Relaxed crystal structures

Zn2In2S5 (R3m), relaxed in optB86b-vdW:
{"group": "R3m", "cell": {"a": 3.882, "c": 45.773}, "sites": [["Zn", "3a", 0, 0, 0], ["Zn", "3a", 0, 0, 0.1692], ["In", "3a", 0, 0, 0.407], ["In", "3a", 0, 0, 0.5851], ["S", "3a", 0, 0, 0.0968], ["S", "3a", 0, 0, 0.2232], ["S", "3a", 0, 0, 0.3521], ["S", "3a", 0, 0, 0.4883], ["S", "3a", 0, 0, 0.9509]]}

Zn2ScAlS5 (R3m), relaxed in optB86b-vdW:
{"group": "R3m", "cell": {"a": 3.877, "c": 41.575}, "sites": [["Zn", "3a", 0, 0, 0], ["Zn", "3a", 0, 0, 0.1567], ["Al", "3a", 0, 0, 0.4114], ["Sc", "3a", 0, 0, 0.5783], ["S", "3a", 0, 0, 0.0787], ["S", "3a", 0, 0, 0.2129], ["S", "3a", 0, 0, 0.3518], ["S", "3a", 0, 0, 0.4716], ["S", "3a", 0, 0, 0.9439]]}

Zn2ScGaS5 (R3m), relaxed in optB86b-vdW:
{"group": "R3m", "cell": {"a": 3.773, "c": 44.857}, "sites": [["Zn", "3a", 0, 0, 0], ["Zn", "3a", 0, 0, 0.167], ["Ga", "3a", 0, 0, 0.4054], ["Sc", "3a", 0, 0, 0.5842], ["S", "3a", 0, 0, 0.0913], ["S", "3a", 0, 0, 0.2219], ["S", "3a", 0, 0, 0.3536], ["S", "3a", 0, 0, 0.4841], ["S", "3a", 0, 0, 0.9501]]}

Zn2ScAlSe5 (R3m), relaxed in optB86b-vdW:
{"group": "R3m", "cell": {"a": 3.952, "c": 47.34}, "sites": [["Zn", "3a", 0, 0, 0], ["Zn", "3a", 0, 0, 0.1673], ["Al", "3a", 0, 0, 0.405], ["Sc", "3a", 0, 0, 0.5845], ["Se", "3a", 0, 0, 0.0912], ["Se", "3a", 0, 0, 0.2217], ["Se", "3a", 0, 0, 0.3537], ["Se", "3a", 0, 0, 0.4835], ["Se", "3a", 0, 0, 0.9501]]}

Zn2ScAlSeS4 (R3m), relaxed in optB86b-vdW:
{"group": "R3m", "cell": {"a": 3.899, "c": 42.515}, "sites": [["Zn", "3a", 0, 0, 0], ["Zn", "3a", 0, 0, 0.1612], ["Al", "3a", 0, 0, 0.4079], ["Sc", "3a", 0, 0, 0.5805], ["S", "3a", 0, 0, 0.0806], ["S", "3a", 0, 0, 0.2166], ["S", "3a", 0, 0, 0.3515], ["Se", "3a", 0, 0, 0.4733], ["S", "3a", 0, 0, 0.9457]]}

Zn2InAlSeS4 (R3m), relaxed in optB86b-vdW:
{"group": "R3m", "cell": {"a": 3.941, "c": 42.411}, "sites": [["Zn", "3a", 0, 0, 0], ["Zn", "3a", 0, 0, 0.1588], ["Al", "3a", 0, 0, 0.4078], ["In", "3a", 0, 0, 0.5794], ["S", "3a", 0, 0, 0.0779], ["S", "3a", 0, 0, 0.214], ["S", "3a", 0, 0, 0.3507], ["Se", "3a", 0, 0, 0.4713], ["S", "3a", 0, 0, 0.9452]]}

YZn2AlSe5 (R3m), relaxed in optB86b-vdW:
{"group": "R3m", "cell": {"a": 4.048, "c": 47.181}, "sites": [["Zn", "3a", 0, 0, 0], ["Zn", "3a", 0, 0, 0.1611], ["Al", "3a", 0, 0, 0.404], ["Y", "3a", 0, 0, 0.5812], ["Se", "3a", 0, 0, 0.0878], ["Se", "3a", 0, 0, 0.2155], ["Se", "3a", 0, 0, 0.3522], ["Se", "3a", 0, 0, 0.4783], ["Se", "3a", 0, 0, 0.9496]]}

Zn2InAlS5 (P3m1), relaxed in optB86b-vdW:
{"group": "P3m1", "cell": {"a": 3.901, "c": 13.911}, "sites": [["In", "1a", 0, 0, 0], ["Al", "1b", "1/3", "2/3", 0.2811], ["Zn", "1a", 0, 0, 0.5111], ["Zn", "1c", "2/3", "1/3", 0.7323], ["S", "1b", "1/3", "2/3", 0.1002], ["S", "1a", 0, 0, 0.2718], ["S", "1b", "1/3", "2/3", 0.4565], ["S", "1a", 0, 0, 0.6788], ["S", "1c", "2/3", "1/3", 0.8999]]}

Zn2ScAlS5 (P3m1), relaxed in optB86b-vdW:
{"group": "P3m1", "cell": {"a": 3.864, "c": 13.917}, "sites": [["Sc", "1a", 0, 0, 0], ["Al", "1b", "1/3", "2/3", 0.2834], ["Zn", "1a", 0, 0, 0.5135], ["Zn", "1c", "2/3", "1/3", 0.736], ["S", "1b", "1/3", "2/3", 0.0953], ["S", "1a", 0, 0, 0.2644], ["S", "1b", "1/3", "2/3", 0.4561], ["S", "1a", 0, 0, 0.6797], ["S", "1c", "2/3", "1/3", 0.902]]}

Zn6In3GaAl2S15 (P31m), relaxed in optB86b-vdW:
{"group": "P31m", "cell": {"a": 6.665, "c": 14.349}, "sites": [["In", "3c", 0.3264, 0, 0], ["Ga", "1a", 0, 0, 0.3385], ["Al", "2b", "1/3", "2/3", 0.2729], ["Zn", "3c", 0.3576, 0, 0.5228], ["Zn", "3c", 0.6656, 0, 0.7399], ["S", "1a", 0, 0, 0.0913], ["S", "2b", "1/3", "2/3", 0.1023], ["S", "3c", 0.3111, 0, 0.2689], ["S", "1a", 0, 0, 0.493], ["S", "2b", "1/3", "2/3", 0.4557], ["S", "3c", 0.3353, 0, 0.6842], ["S", "3c", 0.6581, 0, 0.9007]]}

Zn2InAlS5 (P31m), relaxed in optB86b-vdW:
{"group": "P31m", "cell": {"a": 6.676, "c": 14.28}, "sites": [["In", "3c", 0.3263, 0, 0], ["Al", "1a", 0, 0, 0.3332], ["Al", "2b", "1/3", "2/3", 0.2728], ["Zn", "3c", 0.3547, 0, 0.5212], ["Zn", "3c", 0.6655, 0, 0.7388], ["S", "1a", 0, 0, 0.0921], ["S", "2b", "1/3", "2/3", 0.1026], ["S", "3c", 0.3122, 0, 0.2717], ["S", "1a", 0, 0, 0.4877], ["S", "2b", "1/3", "2/3", 0.4555], ["S", "3c", 0.335, 0, 0.6834], ["S", "3c", 0.6581, 0, 0.9007]]}

MgZnScAlSe5 (R3m), relaxed in optB86b-vdW:
{"group": "R3m", "cell": {"a": 3.989, "c": 47.691}, "sites": [["Mg", "3a", 0, 0, 0], ["Zn", "3a", 0, 0, 0.1668], ["Al", "3a", 0, 0, 0.4074], ["Sc", "3a", 0, 0, 0.5828], ["Se", "3a", 0, 0, 0.0925], ["Se", "3a", 0, 0, 0.2205], ["Se", "3a", 0, 0, 0.3565], ["Se", "3a", 0, 0, 0.4833], ["Se", "3a", 0, 0, 0.948]]}

YMgZnAlSe5 (P3m1), relaxed in optB86b-vdW:
{"group": "P3m1", "cell": {"a": 4, "c": 15.941}, "sites": [["Y", "1a", 0, 0, 0], ["Mg", "1c", "2/3", "1/3", 0.2217], ["Al", "1a", 0, 0, 0.4494], ["Zn", "1c", "2/3", "1/3", 0.7377], ["Se", "1b", "1/3", "2/3", 0.1146], ["Se", "1a", 0, 0, 0.3005], ["Se", "1c", "2/3", "1/3", 0.509], ["Se", "1a", 0, 0, 0.6944], ["Se", "1c", "2/3", "1/3", 0.9059]]}

MgZnScAlS5 (P3m1), relaxed in optB86b-vdW:
{"group": "P3m1", "cell": {"a": 3.746, "c": 14.935}, "sites": [["Sc", "1a", 0, 0, 0], ["Mg", "1c", "2/3", "1/3", 0.2169], ["Al", "1a", 0, 0, 0.4484], ["Zn", "1c", "2/3", "1/3", 0.7419], ["S", "1b", "1/3", "2/3", 0.1075], ["S", "1a", 0, 0, 0.2992], ["S", "1c", "2/3", "1/3", 0.5053], ["S", "1a", 0, 0, 0.6988], ["S", "1c", "2/3", "1/3", 0.9151]]}

MgZnScAlS5 (P3m1), relaxed in r2SCAN:
{"group": "P3m1", "cell": {"a": 3.748, "c": 15.066}, "sites": [["Sc", "1a", 0, 0, 0], ["Mg", "1c", "2/3", "1/3", 0.2156], ["Al", "1a", 0, 0, 0.4442], ["Zn", "1c", "2/3", "1/3", 0.7413], ["S", "1b", "1/3", "2/3", 0.1078], ["S", "1a", 0, 0, 0.2975], ["S", "1c", "2/3", "1/3", 0.4992], ["S", "1a", 0, 0, 0.7022], ["S", "1c", "2/3", "1/3", 0.9165]]}

MgZnScAlS5 (P21/m), relaxed in optB86b-vdW:
{"group": "P2_1/m", "cell": {"a": 6.467, "b": 3.724, "c": 15.222, "beta": 89.9}, "sites": [["Sc", "2e", 0.5819, 0.25, 0.1046], ["Mg", "2e", 0.9147, 0.25, 0.8896], ["Al", "2e", 0.9101, 0.25, 0.3428], ["Zn", "2e", 0.5736, 0.25, 0.6525], ["S", "2e", 0.2505, 0.25, -0.0003], ["S", "2e", 0.9135, 0.25, 0.191], ["S", "2e", 0.5782, 0.25, 0.8107], ["S", "2e", 0.5922, 0.25, 0.4006], ["S", "2e", 0.9216, 0.25, 0.6075]]}

MgZnScAlS5 (Pm), relaxed in optB86b-vdW:
{"group": "Pm", "cell": {"a": 6.554, "b": 3.777, "c": 15.52, "beta": 89.64}, "sites": [["Sc", "1a", 0, 0, 0], ["Sc", "1b", 0.4932, 0.5, -0.0001], ["Mg", "1a", 0.3258, 0, 0.2471], ["Mg", "1b", 0.8218, 0.5, 0.2465], ["Al", "1a", -0.0171, 0, 0.4613], ["Zn", "1b", 0.4986, 0.5, 0.459], ["Al", "1a", 0.671, 0, 0.759], ["Zn", "1b", 0.1571, 0.5, 0.7589], ["S", "1a", 0.3296, 0, 0.0894], ["S", "1b", 0.8273, 0.5, 0.0892], ["S", "1a", -0.0101, 0, 0.3108], ["S", "1b", 0.4897, 0.5, 0.3062], ["S", "1a", 0.6612, 0, 0.5118], ["S", "1b", 0.1512, 0.5, 0.5066], ["S", "1a", 0.9928, 0, 0.7086], ["S", "1b", 0.5038, 0.5, 0.7133], ["S", "1a", 0.665, 0, 0.9094], ["S", "1b", 0.1647, 0.5, 0.913]]}

MgZnScAlS5 (P3m1), relaxed in optB86b-vdW:
{"group": "P3m1", "cell": {"a": 7.473, "c": 15.134}, "sites": [["Sc", "3d", 0.5026, 0.4974, 0], ["Mg", "1a", 0, 0, 0.9959], ["Mg", "3d", 0.8351, 0.1649, 0.2164], ["Sc", "1b", "1/3", "2/3", 0.2092], ["Al", "3d", 0.5033, 0.4967, 0.4487], ["Zn", "1a", 0, 0, 0.4432], ["Zn", "3d", 0.8367, 0.1633, 0.7532], ["Al", "1b", "1/3", "2/3", 0.7531], ["S", "1c", "2/3", "1/3", 0.1077], ["S", "3d", 0.1703, 0.8297, 0.1062], ["S", "1a", 0, 0, 0.292], ["S", "3d", 0.4986, 0.5014, 0.2984], ["S", "1b", "1/3", "2/3", 0.5006], ["S", "3d", 0.8311, 0.1689, 0.5032], ["S", "1a", 0, 0, 0.7017], ["S", "3d", 0.4973, 0.5027, 0.707], ["S", "1b", "1/3", "2/3", 0.9125], ["S", "3d", 0.8318, 0.1682, 0.9168]]}
